Relaxed structures from a DFT study of these cases:
- the reaction Al* + F* + CH4(g) → Al(CH3)* + HF(g) at a top Al atom (originally bonded to 5 F) on amorphous AlF3
- the reaction Al(CH3)* + 2 F* → Al vacancy + AlF2(CH3)(g) at a top Al atom (originally bonded to 5 F) on amorphous AlF3
- the reaction Al* + 3 F* → Al vacancy + AlF3(g) at a top Al atom (originally bonded to 5 F) on amorphous AlF3
- the reaction Al* + 3 F* + CH4(g) → Al vacancy + AlF2(CH3)(g) + HF(g) at a top Al atom (originally bonded to 5 F) on amorphous AlF3
- gaseous AlF2(CH3)
- the reaction Al* + F* + Al(CH3)3(g) → Al(CH3)* + AlF(CH3)2(g) at a top Al atom (originally bonded to 5 F) on amorphous AlF3
- the reaction Al* + 3 F* + Al(CH3)3(g) → Al vacancy + AlF2(CH3)(g) + AlF(CH3)2(g) at a top Al atom (originally bonded to 5 F) on amorphous AlF3
- a top Al atom (originally bonded to 5 F) carrying 1 CH3 (the surface has 1 F fewer) on amorphous AlF3

They can include metastable forms and reference structures, such as a clean host or a free molecule. Learned potentials proposed many of the starting structures, and made any amorphous part.

A slab (Al26CF77H3), relaxed in r2SCAN+rVV10 with the first 46 atoms held:
107
Lattice="11.8 0 0 0 11.8 0 0 0 30" pbc="T T F"
F 4.232 4.825 6
F 7.532 1.779 6.13
F 10.342 5.325 6.443
F 2.016 9.974 6.829
F 7.903 9.888 6.899
Al 4.697 4.267 7.444
F 6.122 3.341 7.53
Al 11.364 5.458 7.707
F 3.71 11.646 7.723
Al 7.35 1.844 7.753
F 1.009 4.67 7.779
F 11.747 7.155 7.963
F 8.115 0.281 8.149
F 3.412 3.431 8.271
Al 2.283 10.611 8.316
F 5.844 1.202 8.478
F 8.47 3.032 8.482
Al 7.776 10.323 8.475
F 5.192 5.487 8.572
F 8.336 5.902 8.649
F 10.634 9.55 8.709
F 6.002 10.549 8.81
F 1.229 0.101 8.916
F 10.462 4.67 9.047
F 7.917 8.578 9.028
F 1.334 9.37 9.172
Al 4.735 11.797 9.189
F 10.519 0.716 9.45
Al 11.653 8.364 9.37
F 3.644 1.397 9.634
Al 8.75 4.389 9.651
F 3.485 10.546 9.693
F 10.215 7.314 9.765
F 1.349 2.265 10.023
F 6.98 4.283 10.031
F 1.316 7.132 9.981
Al 8.42 7.184 9.966
Al 3.026 3.008 10.056
Al 0.193 0.911 10.197
F 8.186 10.702 10.195
F 4.612 3.821 10.345
F 2.213 4.594 10.252
F 6.625 6.798 10.317
F 7.722 1.379 10.414
Al 5.566 5.362 10.387
F 4.015 6.357 10.532
F 5.32 0.177 10.88
F 8.839 5.69 10.892
F 9.293 3.353 11.01
Al 2.308 6.22 11.117
F 11.463 8.988 11.113
F 0.518 11.39 11.335
Al 8.425 0.207 11.389
F 8.629 8.206 11.448
F 11.196 1.863 11.517
F 3.24 2.468 11.796
F 0.757 5.855 11.903
F 9.887 11.081 11.889
F 5.311 9.753 12.054
F 5.817 5.042 12.155
F 2.487 7.557 12.305
F 3.099 5.128 12.424
Al 11.394 10.168 12.443
F 7.106 11.57 12.494
F 3.436 11.676 12.549
F 8.935 1.435 12.611
Al 10.041 2.815 12.581
F 11.135 4.181 12.567
F 5.276 7.339 12.645
Al 5.285 11.469 12.601
F 10.228 6.653 12.768
F 7.616 6.546 12.888
F 1.352 1.742 13.045
F 1.112 9.48 13.08
Al 8.874 7.819 13.19
Al 3.154 1.523 13.321
F 4.978 1.288 13.428
Al 11.631 5.689 13.392
F 10.158 9.113 13.371
F 7.422 8.916 13.539
Al 6.078 6.051 13.645
Al 5.529 8.84 13.619
F 8.984 3.85 13.694
F 11.602 11.406 13.802
F 10.921 2.111 14.011
F 0.531 7.184 14.007
Al 2.066 8.199 14.022
F 3.769 8.866 13.967
Al 2.994 4.91 14.115
F 1.249 4.704 14.177
F 5.519 10.58 14.194
F 3.228 3.142 14.251
F 4.718 5.139 14.412
Al 0.519 1.059 14.487
F 2.392 0.713 14.735
F 7.117 5.111 14.728
F 2.813 6.563 14.67
F 10.704 5.27 14.829
F 8.912 6.968 14.821
F 5.898 7.492 14.819
Al 8.909 5.09 15.089
F 1.752 8.87 15.512
F 0.282 1.243 16.1
C 8.922 4.434 16.896
H 9.562 3.551 16.981
H 7.935 4.165 17.273
H 9.34 5.18 17.579
